Relaxed structures from a DFT study of an adlayer of atomic P on Pt(111)

They can include metastable forms and reference structures, such as a clean host or a free molecule. Learned potentials proposed many of the starting structures, and made any amorphous part.

A slab (P19Pt76), relaxed in rev-vdW-DF2 with the first 38 atoms held:
95
Lattice="12.1874 0 0 -6.0937 10.5546 0 0 0 22.5" pbc="T T F"
Pt 0 0 6
Pt 4.811 0.555 6
Pt 9.622 1.111 6
Pt 2.245 1.667 6
Pt 7.056 2.222 6
Pt -0.321 2.777 6
Pt 4.49 3.333 6
Pt 9.301 3.889 6
Pt 1.924 4.444 6
Pt 6.735 5 6
Pt -0.641 5.555 6
Pt 4.169 6.111 6
Pt -3.207 6.666 6
Pt 1.604 7.222 6
Pt 6.414 7.777 6
Pt -0.962 8.333 6
Pt 3.849 8.888 6
Pt -3.528 9.444 6
Pt 1.283 9.999 6
Pt 3.207 0.37 8.283
Pt 8.018 0.926 8.283
Pt 0.641 1.481 8.283
Pt 5.452 2.037 8.283
Pt 10.263 2.592 8.283
Pt 2.886 3.148 8.283
Pt 7.697 3.703 8.283
Pt 0.321 4.259 8.283
Pt 5.132 4.814 8.283
Pt -2.245 5.37 8.283
Pt 2.566 5.925 8.283
Pt 7.377 6.481 8.283
Pt 0 7.036 8.283
Pt 4.811 7.592 8.283
Pt -2.566 8.147 8.283
Pt 2.245 8.703 8.283
Pt -5.132 9.258 8.283
Pt -0.321 9.814 8.283
Pt 4.49 10.369 8.283
Pt 0.981 5.745 10.443
Pt 6.438 0.684 10.539
Pt 6.072 3.485 10.514
Pt 5.754 6.27 10.545
Pt 3.238 7.407 10.547
Pt -1.9 9.601 10.544
Pt 1.58 0.228 10.607
Pt 3.781 1.828 10.568
Pt 8.693 2.395 10.599
Pt 1.21 3.017 10.603
Pt -1.337 4.032 10.606
Pt 3.489 4.603 10.615
Pt 8.363 5.146 10.62
Pt -1.621 6.79 10.619
Pt -4.147 7.942 10.558
Pt 0.688 8.542 10.56
Pt 5.43 9.107 10.578
Pt 11.19 1.285 10.652
Pt 2.886 10.193 10.757
Pt 7.05 2.173 12.686
Pt 0.101 4.911 12.716
Pt 1.617 7.171 12.726
Pt 4.89 0.469 12.833
Pt 4.424 3.285 12.839
Pt 6.656 4.978 12.801
Pt 6.434 7.76 12.781
Pt -0.895 8.273 12.837
Pt -3.473 9.398 12.843
Pt 1.902 2.069 12.972
Pt 4.09 5.928 12.983
Pt 3.859 8.666 13.045
Pt 6.113 10.462 12.98
Pt -0.962 2.514 13.073
Pt -3.31 6.552 13.116
Pt 9.219 0.639 13.291
P -1.244 6.233 13.926
Pt 8.856 3.888 14.045
P 3.363 1.099 14.419
Pt 1.089 9.515 14.386
Pt 2.049 4.458 14.473
P 6.404 1.113 14.675
P 0.614 2.575 14.865
P -1.209 4.175 14.922
P 1.512 6.667 14.962
P 4.695 2.82 15.105
P 6.91 4.872 15.119
P 6.394 7.907 15.062
P 8.456 1.977 15.16
P 4.716 6.013 15.212
P 3.349 7.928 15.16
P -3.344 9.671 15.176
P -5.517 10.152 15.214
P -0.438 7.876 15.286
P 8.197 6.674 15.414
P 10.054 0.539 15.533
P 3.561 4.335 16.28
P 2.482 9.609 16.328

A slab (P19Pt76), relaxed in rev-vdW-DF2 with the first 38 atoms held:
95
Lattice="12.1874 0 0 -6.0937 10.5546 0 0 0 22.5" pbc="T T F"
Pt 0 0 6
Pt 4.811 0.555 6
Pt 9.622 1.111 6
Pt 2.245 1.667 6
Pt 7.056 2.222 6
Pt -0.321 2.777 6
Pt 4.49 3.333 6
Pt 9.301 3.889 6
Pt 1.924 4.444 6
Pt 6.735 5 6
Pt -0.641 5.555 6
Pt 4.169 6.111 6
Pt -3.207 6.666 6
Pt 1.604 7.222 6
Pt 6.414 7.777 6
Pt -0.962 8.333 6
Pt 3.849 8.888 6
Pt -3.528 9.444 6
Pt 1.283 9.999 6
Pt 3.207 0.37 8.283
Pt 8.018 0.926 8.283
Pt 0.641 1.481 8.283
Pt 5.452 2.037 8.283
Pt 10.263 2.592 8.283
Pt 2.886 3.148 8.283
Pt 7.697 3.703 8.283
Pt 0.321 4.259 8.283
Pt 5.132 4.814 8.283
Pt -2.245 5.37 8.283
Pt 2.566 5.925 8.283
Pt 7.377 6.481 8.283
Pt 0 7.036 8.283
Pt 4.811 7.592 8.283
Pt -2.566 8.147 8.283
Pt 2.245 8.703 8.283
Pt -5.132 9.258 8.283
Pt -0.321 9.814 8.283
Pt 4.49 10.369 8.283
Pt 6.441 0.72 10.548
Pt -1.6 6.814 10.547
Pt 3.178 7.38 10.519
Pt 0.658 8.55 10.545
Pt -1.938 9.622 10.508
Pt 1.585 0.172 10.57
Pt 11.198 1.316 10.56
Pt 3.85 1.83 10.562
Pt 8.685 2.409 10.615
Pt 1.272 2.962 10.621
Pt 6.1 3.531 10.579
Pt -1.31 4.096 10.625
Pt 3.5 4.578 10.575
Pt 8.32 5.116 10.593
Pt 5.799 6.292 10.601
Pt -4.194 7.955 10.578
Pt 5.448 9.073 10.551
Pt 2.87 10.175 10.586
Pt 0.955 5.722 10.702
Pt 5.001 0.444 12.812
Pt 7.083 2.2 12.796
Pt 4.121 6.045 12.757
Pt -3.251 6.558 12.769
Pt -1.057 8.29 12.767
Pt 3.881 8.817 12.815
Pt 12.124 0.02 12.901
Pt 9.464 0.982 12.92
Pt 2.268 1.567 12.892
Pt -0.535 2.717 12.877
Pt 4.53 3.252 12.93
Pt 1.519 7.651 12.879
Pt -3.55 9.315 12.913
Pt 6.641 5.021 13.148
Pt -0.755 5.527 13.121
Pt 6.387 7.854 13.088
Pt 1.887 4.405 13.154
Pt 8.947 3.652 14.153
Pt 0.796 9.853 14.477
P 3.54 0.607 14.576
P 1.084 2.587 14.551
P 1.087 6.297 14.607
P -1.102 3.933 14.823
P 8.262 5.781 14.773
P 6.743 1.572 14.958
P 4.049 5.985 14.987
P 3.907 8.235 14.995
P -1.068 8.517 15.043
P 9.664 0.593 15.139
P 11.962 0.193 15.201
P 4.832 2.896 15.203
P -3.21 9.132 15.232
P 6.087 8.472 15.331
P 5.968 4.883 15.441
P 2.318 4.753 15.591
P -0.899 6.345 15.562
P 8.551 2.353 16.07
P 2.44 9.482 16.105
